Relaxed structures: P-1 HfZrO4(001) [baddeleyite (001)] on R-3c PrAlO3(01-12)

1 cell of HfZrO4(001) on 1 of PrAlO3(01-12), with [100] along [01-1-1]; the film is strained by +3.6% and +2.7% in the plane and −2.7% along its normal. The learned potential PET-MAD placed the film on the substrate, for up to three pairs of terminations. DFT then relaxed up to 6 Å on each side of the interface, with the rest of the substrate held and the rest of the film rigid, and the same atoms of each slab alone.

The interface (10 Al, 8 Hf, 62 O, 10 Pr and 8 Zr atoms), relaxed in r2SCAN+rVV10:
98
Lattice="5.3025 0 0 0 5.3346 0 0 0 53.76" pbc="T T F"
O 5.198 0.332 7.141
Pr 5.2 2.436 7.409
O 1.192 3.883 8.922
O 3.867 3.912 8.914
Al 5.193 5.255 8.934
O 1.236 1.383 9.191
O 3.883 1.407 9.197
Al 2.546 2.708 9.268
Pr 2.531 0.039 10.885
O 5.21 5.147 10.925
Pr 5.186 2.67 11.005
O 2.556 2.874 11.043
O 3.792 1.231 12.72
O 1.146 1.42 12.732
Al 5.206 0 12.878
Al 2.554 2.667 12.878
O 3.991 3.891 13.033
O 1.34 4.111 13.033
Pr 2.571 0 14.758
O 5.222 0.22 14.758
O 2.571 2.447 14.758
Pr 5.222 2.667 14.758
O 1.15 3.891 16.483
O 3.801 4.111 16.483
Al 5.238 0 16.639
Al 2.587 2.667 16.639
O 1.372 1.224 16.794
O 4.023 1.444 16.794
Pr 2.603 0 18.519
Pr 5.254 2.667 18.519
O 2.603 2.888 18.519
O 5.254 5.114 18.519
O 3.834 1.224 20.244
O 1.183 1.444 20.244
Al 2.617 2.674 20.392
Al 5.274 5.323 20.392
O 4.053 3.889 20.54
O 1.412 4.119 20.54
Pr 0.003 2.649 22.217
O 5.299 0.155 22.274
O 2.591 2.494 22.274
Pr 2.644 5.319 22.37
O 3.988 3.969 24.047
Al 5.278 0.024 24.146
O 1.26 3.945 24.1
O 4.02 1.393 24.167
Al 2.644 2.634 24.152
O 1.298 1.344 24.264
Pr 5.284 2.691 25.674
O 5.15 5.312 26.203
O 2.772 2.708 26.269
O 0.612 3.215 28.135
Zr 0.01 5.2 28.084
Hf 2.534 2.53 28.166
O 1.851 0.572 28.321
O 4.178 1.401 28.987
O 3.684 4.053 29.109
Hf 5.151 2.816 30.237
O 1.783 2.158 30.271
Zr 2.698 0.284 30.434
O 0.846 4.66 30.565
O 4.366 1.339 31.512
O 3.952 3.898 31.681
O 2.006 0.799 32.417
Zr 0.207 5.054 32.629
Hf 3.192 2.397 33.058
O 1.407 3.465 33.274
O 4.785 1.258 34.017
O 4.349 3.975 34.206
O 2.422 1.77 34.945
Hf 0.637 2.84 35.165
Zr 3.624 0.184 35.594
O 1.824 4.439 35.807
O 5.236 1.33 36.558
O 4.787 3.903 36.75
O 2.899 0.787 37.501
Zr 1.1 5.043 37.713
Hf 4.085 2.386 38.141
O 2.301 3.454 38.357
O 0.377 1.246 39.1
O 5.242 3.964 39.29
O 3.316 1.759 40.029
Hf 1.531 2.829 40.249
Zr 4.517 0.173 40.678
O 2.718 4.428 40.891
O 0.806 1.337 41.594
O 0.421 3.891 41.926
O 3.789 0.813 42.554
Zr 2.048 5.001 42.852
Hf 5.017 2.333 43.211
O 3.276 3.478 43.52
O 1.224 1.173 44.075
O 0.991 3.967 44.649
O 4.18 1.626 45.072
Hf 2.625 2.864 45.487
Zr 0.16 0.266 45.744
O 3.804 4.282 46.235
O 1.433 1.55 46.602

The strained slab of P-1 HfZrO4(001) [baddeleyite (001)] alone (8 Hf, 32 O and 8 Zr atoms), relaxed in r2SCAN+rVV10:
48
Lattice="5.3025 0 0 0 5.3346 0 0 0 33.6" pbc="T T F"
O 3.323 3.696 6.853
O 0.969 0.96 7.245
Zr 4.593 4.97 7.707
Hf 2.138 2.381 7.977
O 0.579 3.613 8.378
O 3.771 1.271 8.81
O 3.543 4.069 9.38
O 1.499 1.782 9.948
Hf 5.055 2.911 10.246
Zr 2.718 0.24 10.604
O 0.977 4.439 10.896
O 4.347 1.354 11.528
O 3.956 3.906 11.856
O 2.046 0.817 12.563
Zr 0.247 5.072 12.776
Hf 3.232 2.415 13.204
O 1.448 3.483 13.42
O 4.826 1.275 14.163
O 4.389 3.993 14.353
O 2.463 1.788 15.091
Hf 0.678 2.858 15.311
Zr 3.664 0.202 15.74
O 1.865 4.457 15.954
O 5.277 1.347 16.704
O 4.827 3.921 16.896
O 2.94 0.805 17.647
Zr 1.141 5.061 17.859
Hf 4.126 2.403 18.288
O 2.341 3.471 18.504
O 0.417 1.264 19.247
O 5.283 3.982 19.436
O 3.356 1.777 20.175
Hf 1.571 2.846 20.395
Zr 4.558 0.19 20.824
O 2.758 4.445 21.037
O 0.847 1.354 21.74
O 0.461 3.908 22.072
O 3.829 0.831 22.7
Zr 2.088 5.019 22.998
Hf 5.058 2.35 23.358
O 3.316 3.496 23.667
O 1.265 1.191 24.222
O 1.032 3.984 24.795
O 4.22 1.644 25.218
Hf 2.665 2.882 25.634
Zr 0.201 0.283 25.89
O 3.845 4.299 26.381
O 1.474 1.567 26.749

The interface (10 Al, 8 Hf, 62 O, 10 Pr and 8 Zr atoms), relaxed in r2SCAN+rVV10:
98
Lattice="5.3025 0 0 0 5.3346 0 0 0 53.76" pbc="T T F"
O 5.198 0.332 7.111
Pr 5.2 2.436 7.38
O 1.192 3.883 8.892
O 3.867 3.912 8.884
Al 5.193 5.255 8.904
O 1.236 1.383 9.162
O 3.883 1.407 9.167
Al 2.546 2.708 9.239
Pr 2.531 0.039 10.855
O 5.21 5.147 10.896
Pr 5.186 2.67 10.975
O 2.556 2.874 11.014
O 3.792 1.231 12.69
O 1.146 1.42 12.702
Al 5.206 0 12.848
Al 2.554 2.667 12.848
O 3.991 3.891 13.004
O 1.34 4.111 13.004
Pr 2.571 0 14.729
O 5.222 0.22 14.729
O 2.571 2.447 14.729
Pr 5.222 2.667 14.729
O 1.15 3.891 16.454
O 3.801 4.111 16.454
Al 5.238 0 16.609
Al 2.587 2.667 16.609
O 1.372 1.224 16.764
O 4.023 1.444 16.764
Pr 2.603 0 18.489
Pr 5.254 2.667 18.489
O 2.603 2.888 18.489
O 5.254 5.114 18.489
O 3.834 1.224 20.215
O 1.183 1.444 20.215
Al 2.624 2.674 20.361
Al 5.263 5.322 20.363
O 4.053 3.888 20.482
O 1.406 4.116 20.538
O 5.223 0.155 22.247
O 2.66 2.496 22.241
Pr 5.296 2.65 22.182
Pr 2.65 5.322 22.347
O 1.253 3.944 24.002
Al 5.293 0.026 24.129
O 1.283 1.356 24.141
Al 2.626 2.634 24.107
O 3.978 3.973 24.088
O 4 1.38 24.232
Pr 5.291 2.7 25.646
O 2.477 2.706 26.214
O 0.135 5.307 26.21
Hf 2.77 2.524 28.064
O 4.668 3.173 28.084
Zr 0.01 5.193 28.124
O 3.445 0.622 28.248
O 1.67 4.019 29.019
O 1.175 1.404 29.111
Zr 2.704 0.146 30.233
O 4.597 4.69 30.205
Hf 0.283 2.916 30.475
O 3.746 1.965 30.627
O 1.912 3.965 31.537
O 1.494 1.25 31.691
O 4.849 3.462 32.43
Hf 3.065 2.392 32.65
Zr 0.748 5.048 33.078
O 4.252 0.793 33.292
O 2.361 3.903 34.042
O 1.911 1.329 34.234
O 0.024 4.445 34.985
Zr 3.527 0.189 35.197
Hf 1.21 2.847 35.626
O 4.728 1.778 35.842
O 2.804 3.986 36.585
O 2.367 1.268 36.774
O 0.44 3.473 37.513
Hf 3.958 2.404 37.733
Zr 1.642 5.06 38.162
O 5.145 0.805 38.376
O 3.255 3.914 39.126
O 2.805 1.34 39.318
O 0.918 4.456 40.069
Zr 4.421 0.201 40.281
Hf 2.104 2.858 40.709
O 0.319 1.79 40.925
O 3.677 4.017 41.612
O 3.3 1.299 41.957
O 1.331 3.525 42.565
Hf 4.902 2.402 42.879
Zr 2.541 5.045 43.216
O 0.846 0.906 43.56
O 4.079 3.912 44.082
O 3.931 1.445 44.71
O 1.762 4.371 45.107
Zr 0.248 0.327 45.575
Hf 3.08 3.042 45.76
O 1.479 1.724 46.293
O 4.351 4.301 46.639

The strained slab of P-1 HfZrO4(001) [baddeleyite (001)] alone (8 Hf, 32 O and 8 Zr atoms), relaxed in r2SCAN+rVV10:
48
Lattice="5.3025 0 0 0 5.3346 0 0 0 33.6" pbc="T T F"
O 0.776 0.983 6.84
O 3.666 3.552 7.227
Hf 2.034 2.229 7.731
Zr 4.885 4.963 7.922
O 3.346 0.895 8.373
O 1.204 3.842 8.79
O 1.026 1.365 9.39
O 4.281 4.386 9.939
Zr 2.565 0.217 10.261
Hf 0.205 2.871 10.605
O 3.779 1.752 10.906
O 1.819 3.968 11.527
O 1.437 1.245 11.861
O 4.795 3.479 12.55
Hf 3.01 2.409 12.77
Zr 0.694 5.065 13.199
O 4.197 0.81 13.413
O 2.307 3.92 14.163
O 1.856 1.346 14.355
O 5.272 4.462 15.106
Zr 3.473 0.206 15.318
Hf 1.156 2.864 15.746
O 4.673 1.795 15.963
O 2.749 4.003 16.706
O 2.312 1.285 16.895
O 0.386 3.49 17.634
Hf 3.903 2.421 17.854
Zr 1.587 5.077 18.283
O 5.09 0.822 18.496
O 3.2 3.931 19.247
O 2.75 1.357 19.439
O 0.863 4.473 20.19
Zr 4.366 0.218 20.402
Hf 2.049 2.875 20.83
O 0.264 1.807 21.046
O 3.623 4.034 21.733
O 3.245 1.316 22.078
O 1.276 3.542 22.686
Hf 4.847 2.419 23
Zr 2.487 5.062 23.337
O 0.791 0.923 23.681
O 4.024 3.929 24.203
O 3.876 1.462 24.831
O 1.708 4.388 25.228
Zr 0.194 0.344 25.696
Hf 3.025 3.059 25.881
O 1.425 1.741 26.414
O 4.296 4.318 26.76
